Relaxed structures from a DFT study of Zn on Ga's site next to interstitial H in GaP (F-43m)

They can include metastable forms, forms that only their symmetry keeps from distorting, and reference structures, such as a clean host or a free molecule. Many lattices were held, and may come from another functional. Learned potentials proposed many of the starting structures, and made any amorphous part.

A supercell with the defect (31 Ga, 1 H, 32 P and 1 Zn atoms), relaxed in r2SCAN:
65
Lattice="0 0 10.9039 0 10.9039 0 -10.9039 0 0" pbc="T T T"
Ga 0.001 0 0
Ga -8.178 2.725 -0.001
Ga -2.728 2.727 0
P -4.053 6.791 1.328
P -6.842 9.574 1.33
P -9.542 1.364 1.363
P -4.086 1.36 1.362
P -6.807 4.089 1.359
P -1.36 4.085 1.363
P -9.541 6.822 1.357
P -1.365 9.543 1.361
Zn -5.112 8.519 2.385
Ga -8.171 0.009 2.715
Ga -2.706 0.021 2.744
Ga -5.45 2.723 2.723
Ga -0.009 2.718 2.716
Ga -8.244 5.39 2.695
Ga -2.718 5.462 2.714
Ga -0.005 8.182 2.722
H -6.212 7.445 3.454
P -6.813 1.364 4.088
P -1.35 1.374 4.095
P -9.568 4.061 4.097
P -4.078 4.086 4.082
P -1.36 6.816 4.087
P -9.542 9.548 4.081
P -4.053 9.576 4.113
P -7 6.622 4.281
Ga -5.443 0.008 5.443
Ga -2.718 8.189 5.442
Ga -0.002 0.001 5.453
Ga -8.179 2.716 5.452
Ga -2.725 2.724 5.454
Ga -5.411 5.391 5.513
Ga -0.013 5.452 5.452
Ga -8.245 8.21 5.513
P -9.541 1.36 6.818
P -4.089 1.365 6.818
P -6.82 4.065 6.839
P -1.365 4.086 6.818
P -9.568 6.807 6.842
P -4.078 6.822 6.817
P -6.806 9.545 6.814
P -1.36 9.54 6.819
Ga -8.178 0 8.179
Ga -2.728 0 8.177
Ga -5.445 2.719 8.185
Ga -0.002 2.724 8.18
Ga -2.725 5.45 8.18
Ga -8.179 5.452 8.187
Ga -5.45 8.18 8.18
Ga -0.009 8.187 8.186
P -6.819 1.374 9.53
P -1.363 1.361 9.542
P -9.541 4.086 9.544
P -4.089 4.085 9.539
P -6.813 6.815 9.539
P -1.35 6.809 9.529
P -9.542 9.54 9.539
P -4.087 9.541 9.544
Ga -5.47 0.018 10.885
Ga -5.443 5.461 10.896
Ga -0.002 5.45 10.903
Ga -8.171 8.188 10.895
Ga -2.706 8.16 10.883

A supercell with the defect (31 Ga, 1 H, 32 P and 1 Zn atoms), relaxed in HSE06:
65
Lattice="0 0 10.9039 0 10.9039 0 -10.9039 0 0" pbc="T T T"
Ga 0.001 -0.001 0.001
Ga -8.178 2.724 0
Ga -2.727 2.726 0.001
P -4.047 6.785 1.322
P -6.847 9.581 1.323
P -9.543 1.365 1.363
P -4.087 1.36 1.363
P -6.809 4.089 1.359
P -1.36 4.084 1.363
P -9.542 6.822 1.357
P -1.366 9.542 1.361
Zn -5.102 8.529 2.375
Ga -8.172 0.01 2.717
Ga -2.704 0.022 2.745
Ga -5.45 2.723 2.724
Ga -0.008 2.718 2.717
Ga -8.246 5.388 2.695
Ga -2.716 5.459 2.716
Ga -0.005 8.181 2.723
H -6.227 7.446 3.455
P -6.813 1.364 4.089
P -1.348 1.376 4.095
P -9.568 4.061 4.098
P -4.079 4.087 4.081
P -1.36 6.816 4.088
P -9.542 9.547 4.081
P -4.047 9.581 4.119
P -7.004 6.622 4.282
Ga -5.444 0.008 5.445
Ga -2.716 8.188 5.444
Ga -0.001 0.001 5.454
Ga -8.178 2.716 5.453
Ga -2.725 2.724 5.454
Ga -5.411 5.391 5.512
Ga -0.012 5.451 5.453
Ga -8.245 8.209 5.515
P -9.541 1.36 6.818
P -4.089 1.365 6.819
P -6.821 4.066 6.837
P -1.365 4.086 6.818
P -9.568 6.806 6.843
P -4.079 6.822 6.817
P -6.808 9.545 6.815
P -1.359 9.541 6.819
Ga -8.178 0 8.18
Ga -2.727 -0.001 8.178
Ga -5.445 2.72 8.184
Ga -0.002 2.723 8.18
Ga -2.725 5.449 8.18
Ga -8.178 5.451 8.188
Ga -5.45 8.18 8.181
Ga -0.008 8.187 8.186
P -6.819 1.376 9.528
P -1.363 1.361 9.543
P -9.541 4.086 9.544
P -4.089 4.085 9.539
P -6.813 6.815 9.539
P -1.348 6.809 9.527
P -9.543 9.54 9.539
P -4.087 9.541 9.544
Ga -5.47 0.02 10.883
Ga -0.001 5.45 10.903
Ga -5.444 5.458 10.895
Ga -8.172 8.187 10.894
Ga -2.704 8.158 10.881

A supercell with the defect (31 Ga, 1 H, 32 P and 1 Zn atoms), relaxed in PBEsol:
65
Lattice="0 0 10.9039 0 10.9039 0 -10.9039 0 0" pbc="T T T"
Ga 0.001 0 0
Ga -8.178 2.725 0
Ga -2.727 2.726 0.001
P -4.054 6.792 1.329
P -6.842 9.573 1.33
P -9.542 1.364 1.364
P -4.086 1.359 1.363
P -6.806 4.089 1.358
P -1.36 4.085 1.363
P -9.542 6.822 1.357
P -1.366 9.543 1.361
Zn -5.106 8.527 2.378
Ga -8.172 0.009 2.716
Ga -2.706 0.02 2.744
Ga -5.45 2.723 2.724
Ga -0.009 2.718 2.717
Ga -8.245 5.389 2.695
Ga -2.718 5.461 2.715
Ga -0.005 8.181 2.722
H -6.216 7.458 3.442
P -6.813 1.364 4.089
P -1.35 1.374 4.094
P -9.568 4.06 4.097
P -4.078 4.086 4.081
P -1.361 6.816 4.088
P -9.542 9.547 4.081
P -4.054 9.575 4.112
P -7.006 6.618 4.286
Ga -5.443 0.008 5.444
Ga -2.718 8.188 5.443
Ga -0.002 0.001 5.453
Ga -8.179 2.717 5.452
Ga -2.725 2.724 5.454
Ga -5.41 5.391 5.513
Ga -0.012 5.452 5.452
Ga -8.244 8.21 5.514
P -9.541 1.36 6.818
P -4.089 1.365 6.819
P -6.821 4.065 6.838
P -1.364 4.086 6.818
P -9.568 6.807 6.843
P -4.078 6.822 6.818
P -6.806 9.546 6.815
P -1.36 9.54 6.819
Ga -8.178 0 8.179
Ga -2.727 -0.001 8.178
Ga -5.445 2.719 8.185
Ga -0.002 2.724 8.18
Ga -2.725 5.449 8.18
Ga -8.179 5.451 8.187
Ga -5.45 8.18 8.181
Ga -0.009 8.187 8.186
P -6.819 1.374 9.53
P -1.363 1.361 9.543
P -9.541 4.086 9.544
P -4.089 4.085 9.539
P -6.813 6.815 9.54
P -1.35 6.809 9.529
P -9.542 9.54 9.54
P -4.086 9.541 9.544
Ga -5.469 0.017 10.886
Ga -0.002 5.45 10.903
Ga -5.444 5.46 10.895
Ga -8.172 8.187 10.894
Ga -2.706 8.16 10.884

A supercell with the defect (31 Ga, 1 H, 32 P and 1 Zn atoms), relaxed in RPBE:
65
Lattice="0 0 10.9039 0 10.9039 0 -10.9039 0 0" pbc="T T T"
Ga -0.001 -0.001 0.001
Ga -8.179 2.724 -0.001
Ga -2.728 2.725 0.001
P -4.054 6.784 1.33
P -6.846 9.573 1.331
P -9.543 1.364 1.363
P -4.086 1.358 1.363
P -6.805 4.088 1.358
P -1.36 4.084 1.363
P -9.542 6.823 1.356
P -1.367 9.542 1.361
Zn -5.101 8.529 2.375
Ga -8.172 0.01 2.717
Ga -2.707 0.019 2.747
Ga -5.45 2.722 2.723
Ga -0.008 2.718 2.716
Ga -8.244 5.389 2.692
Ga -2.716 5.459 2.717
Ga -0.006 8.182 2.721
H -6.229 7.462 3.441
P -6.813 1.364 4.089
P -1.349 1.375 4.095
P -9.567 4.061 4.097
P -4.077 4.085 4.081
P -1.36 6.816 4.088
P -9.542 9.548 4.08
P -4.054 9.574 4.119
P -7.001 6.623 4.28
Ga -5.445 0.009 5.445
Ga -2.716 8.187 5.444
Ga -0.001 0.001 5.454
Ga -8.178 2.718 5.452
Ga -2.724 2.723 5.455
Ga -5.406 5.394 5.51
Ga -0.011 5.452 5.452
Ga -8.244 8.212 5.514
P -9.54 1.36 6.818
P -4.089 1.364 6.819
P -6.82 4.068 6.836
P -1.364 4.086 6.818
P -9.567 6.807 6.843
P -4.077 6.823 6.819
P -6.806 9.546 6.815
P -1.36 9.541 6.819
Ga -8.178 0 8.179
Ga -2.728 -0.001 8.179
Ga -5.445 2.72 8.183
Ga -0.002 2.724 8.18
Ga -2.724 5.449 8.18
Ga -8.178 5.452 8.186
Ga -5.45 8.181 8.181
Ga -0.008 8.188 8.186
P -6.819 1.375 9.529
P -1.363 1.361 9.543
P -9.54 4.086 9.544
P -4.089 4.085 9.539
P -6.813 6.815 9.539
P -1.349 6.809 9.529
P -9.543 9.54 9.54
P -4.086 9.541 9.546
Ga -5.472 0.018 10.886
Ga -0.001 5.45 10.903
Ga -5.445 5.459 10.895
Ga -8.172 8.186 10.894
Ga -2.708 8.156 10.885
